Relaxed structures: Pm-3m Fe4N(100) on Pm-3m PdCu3(100)

1 cell of Fe4N(100) on 1 of PdCu3(100), with [001] along [010]; the film is strained by −3.3% and −3.3% in the plane and +3.6% along its normal. The learned potential PET-MAD placed the film on the substrate, for up to three pairs of terminations. DFT then relaxed up to 6 Å on each side of the interface, with the rest of the substrate held and the rest of the film rigid, and the same atoms of each slab alone.

The interface (12 Cu, 16 Fe, 4 N and 4 Pd atoms), relaxed in r2SCAN+rVV10:
36
Lattice="3.6652 0 0 0 3.6652 0 0 0 43.2" pbc="T T F"
Cu 3.66 1.832 7.466
Cu 1.829 3.662 7.466
Cu 1.828 1.832 9.24
Pd 3.662 3.664 9.232
Cu 3.656 1.832 11.06
Cu 1.83 3.663 11.06
Pd 0 0 12.865
Cu 1.833 1.833 12.865
Cu 1.833 0 14.697
Cu 0 1.833 14.697
Cu 1.833 1.832 16.516
Pd 0 3.664 16.525
Cu 0 1.831 18.334
Cu 1.832 3.664 18.335
Cu 1.832 1.831 20.156
Pd 0 3.662 20.17
Fe 3.663 1.827 22.015
Fe 1.833 0.005 22.087
Fe 3.665 0 23.976
Fe 1.832 1.832 24.008
N 3.664 1.833 24.041
Fe 3.664 1.832 25.978
Fe 1.832 3.665 25.967
Fe 1.832 1.832 27.936
N 3.664 1.832 27.936
Fe 3.664 3.664 27.936
Fe 3.664 1.832 29.899
Fe 1.832 3.664 29.899
Fe 1.832 1.832 31.863
N 3.664 1.832 31.863
Fe 3.664 3.664 31.863
Fe 3.664 1.832 33.825
Fe 1.832 3.664 33.825
Fe 1.832 1.832 35.788
N 3.664 1.832 35.788
Fe 3.664 3.664 35.788

The slab of Pm-3m PdCu3(100) alone (12 Cu and 4 Pd atoms), relaxed in r2SCAN+rVV10:
16
Lattice="3.6652 0 0 0 3.6652 0 0 0 25.92" pbc="T T F"
Cu 3.66 1.832 6.61
Cu 1.829 3.662 6.61
Cu 1.828 1.832 8.384
Pd 3.662 3.664 8.376
Cu 3.656 1.832 10.204
Cu 1.83 3.663 10.204
Pd 0 0 12.009
Cu 1.833 1.833 12.009
Cu 1.833 0 13.841
Cu 0 1.833 13.841
Pd 0 0 15.656
Cu 1.833 1.833 15.665
Cu 1.833 0 17.496
Cu 0.001 1.833 17.496
Cu 1.834 1.833 19.202
Pd 0.001 0 19.325

The strained slab of Pm-3m Fe4N(100) alone (16 Fe and 4 N atoms), relaxed in r2SCAN+rVV10:
20
Lattice="3.6652 0 0 0 3.6652 0 0 0 26.88" pbc="T T F"
Fe 3.659 1.86 6.425
Fe 1.828 0.021 6.715
Fe 0 0.006 8.5
Fe 1.832 1.838 8.504
N 3.665 1.839 8.559
Fe 0.001 1.831 10.495
Fe 1.834 3.664 10.501
N 0.002 1.829 12.458
Fe 1.834 1.829 12.458
Fe 0.002 3.662 12.458
Fe 0.002 1.829 14.421
Fe 1.834 3.662 14.421
N 0.002 1.829 16.384
Fe 1.834 1.829 16.384
Fe 0.002 3.662 16.384
Fe 0.002 1.829 18.347
Fe 1.834 3.662 18.347
N 0.002 1.829 20.31
Fe 1.834 1.829 20.31
Fe 0.002 3.662 20.31

The interface (12 Cu, 16 Fe, 4 N and 4 Pd atoms), relaxed in r2SCAN+rVV10:
36
Lattice="3.6652 0 0 0 3.6652 0 0 0 43.2" pbc="T T F"
Pd 3.663 3.664 7.479
Cu 1.832 1.83 7.641
Cu 0.002 1.832 9.32
Cu 1.831 3.663 9.32
Cu 1.831 1.832 11.148
Pd 0 3.665 11.143
Cu 1.833 0 12.949
Cu 0 1.833 12.949
Pd 0 0 14.781
Cu 1.833 1.833 14.781
Cu 1.833 0 16.597
Cu 0 1.833 16.597
Pd 0 0.001 18.408
Cu 1.833 1.833 18.416
Cu 1.832 0.001 20.226
Cu 3.665 1.833 20.226
Fe 1.832 1.834 21.95
Fe 3.665 0.001 22.066
Fe 1.832 0 23.945
Fe 3.665 1.832 23.945
N 1.832 1.833 23.972
Fe 3.664 0 25.913
Fe 1.832 1.832 25.923
Fe 1.831 0 27.884
N 1.831 1.833 27.884
Fe 3.664 1.833 27.884
Fe 3.664 0 29.846
Fe 1.831 1.833 29.846
Fe 1.831 0 31.809
N 1.831 1.833 31.809
Fe 3.664 1.833 31.809
Fe 3.664 0 33.772
Fe 1.831 1.833 33.772
Fe 1.831 0 35.735
N 1.831 1.833 35.735
Fe 3.664 1.833 35.735

The slab of Pm-3m PdCu3(100) alone (12 Cu and 4 Pd atoms), relaxed in r2SCAN+rVV10:
16
Lattice="3.6652 0 0 0 3.6652 0 0 0 25.92" pbc="T T F"
Pd 3.663 3.664 6.61
Cu 1.832 1.83 6.772
Cu 0.002 1.832 8.451
Cu 1.831 3.663 8.451
Cu 1.831 1.832 10.279
Pd 0 3.665 10.274
Cu 1.833 0 12.08
Cu 0 1.833 12.08
Pd 0 0 13.912
Cu 1.833 1.833 13.912
Cu 1.833 0 15.75
Cu 0 1.833 15.75
Pd 0.001 0 17.581
Cu 1.833 1.833 17.58
Cu 1.833 0.001 19.354
Cu 0.001 1.833 19.354
